Relaxed structures from a DFT study of atomic Ru adsorbed on Ru(10-11)

They can include metastable forms and reference structures, such as a clean host or a free molecule. Learned potentials proposed many of the starting structures, and made any amorphous part.

A slab (Ru57), relaxed in rev-vdW-DF2 with the first 28 atoms held:
57
Lattice="9.7555 0 0 -4.8777 9.4871 0 0 0 22.5" pbc="T T F"
Ru 3.493 0 6
Ru 8.371 1.355 6
Ru 3.493 2.711 6
Ru -1.385 4.066 6
Ru 3.493 5.421 6
Ru -1.385 6.777 6
Ru 3.493 8.132 6
Ru 0.866 0 6.343
Ru 5.743 1.355 6.343
Ru 0.866 2.711 6.343
Ru 5.744 4.066 6.343
Ru 0.866 5.421 6.343
Ru 5.744 6.777 6.343
Ru 0.866 8.132 6.343
Ru 7.241 0 8.058
Ru 2.363 1.355 8.058
Ru 7.241 2.711 8.058
Ru 2.363 4.066 8.058
Ru -2.515 5.421 8.058
Ru 2.363 6.777 8.058
Ru -2.515 8.132 8.058
Ru 4.614 0 8.401
Ru -0.264 1.355 8.401
Ru 4.614 2.711 8.401
Ru -0.264 4.066 8.401
Ru 4.614 5.421 8.401
Ru -0.264 6.777 8.401
Ru 4.614 8.132 8.401
Ru 1.214 0.002 10.149
Ru 1.236 2.714 10.129
Ru 1.237 5.426 10.147
Ru 1.232 8.142 10.129
Ru 6.095 1.369 10.151
Ru 6.107 4.074 10.157
Ru 6.107 6.782 10.157
Ru 8.347 0.007 10.49
Ru 3.471 1.359 10.49
Ru 8.354 2.712 10.475
Ru 3.478 4.068 10.489
Ru -1.4 5.425 10.486
Ru 3.479 6.784 10.488
Ru -1.402 8.14 10.476
Ru 0.134 1.37 12.137
Ru 5.01 2.718 12.149
Ru 5.022 5.424 12.138
Ru 5.003 8.136 12.15
Ru 0.13 9.485 12.138
Ru 0.118 4.059 12.198
Ru 0.117 6.792 12.196
Ru 2.326 0.004 12.419
Ru 7.21 1.36 12.423
Ru 2.333 2.718 12.424
Ru 2.358 5.429 12.441
Ru 2.328 8.139 12.424
Ru 7.251 3.996 12.51
Ru -2.508 6.859 12.506
Ru -1.086 5.429 13.926

A slab (Ru57), relaxed in rev-vdW-DF2 with the first 28 atoms held:
57
Lattice="9.7555 0 0 -4.8777 9.4871 0 0 0 22.5" pbc="T T F"
Ru 3.493 0 6
Ru 8.371 1.355 6
Ru 3.493 2.711 6
Ru -1.385 4.066 6
Ru 3.493 5.421 6
Ru -1.385 6.777 6
Ru 3.493 8.132 6
Ru 0.866 0 6.343
Ru 5.743 1.355 6.343
Ru 0.866 2.711 6.343
Ru 5.744 4.066 6.343
Ru 0.866 5.421 6.343
Ru 5.744 6.777 6.343
Ru 0.866 8.132 6.343
Ru 7.241 0 8.058
Ru 2.363 1.355 8.058
Ru 7.241 2.711 8.058
Ru 2.363 4.066 8.058
Ru -2.515 5.421 8.058
Ru 2.363 6.777 8.058
Ru -2.515 8.132 8.058
Ru 4.614 0 8.401
Ru -0.264 1.355 8.401
Ru 4.614 2.711 8.401
Ru -0.264 4.066 8.401
Ru 4.614 5.421 8.401
Ru -0.264 6.777 8.401
Ru 4.614 8.132 8.401
Ru 6.099 1.355 10.149
Ru 1.222 5.436 10.149
Ru 6.114 6.773 10.148
Ru 1.236 0.02 10.15
Ru 1.222 2.712 10.154
Ru 6.101 4.078 10.156
Ru 1.228 8.137 10.151
Ru 8.376 0.002 10.488
Ru 3.488 1.386 10.452
Ru 8.346 2.713 10.492
Ru 3.469 4.071 10.493
Ru -1.389 5.397 10.452
Ru 3.499 6.781 10.489
Ru -1.398 8.135 10.462
Ru 4.972 0.015 12.141
Ru 5.022 2.71 12.143
Ru 0.141 4.079 12.14
Ru 0.09 6.771 12.14
Ru 0.122 1.378 12.161
Ru 5.002 5.412 12.16
Ru 4.995 8.139 12.167
Ru 7.212 1.343 12.424
Ru 2.347 2.71 12.426
Ru 7.227 4.08 12.429
Ru 2.336 5.445 12.424
Ru 2.33 8.135 12.417
Ru 2.358 0.083 12.54
Ru -2.517 6.71 12.536
Ru -3.358 8.136 14.216
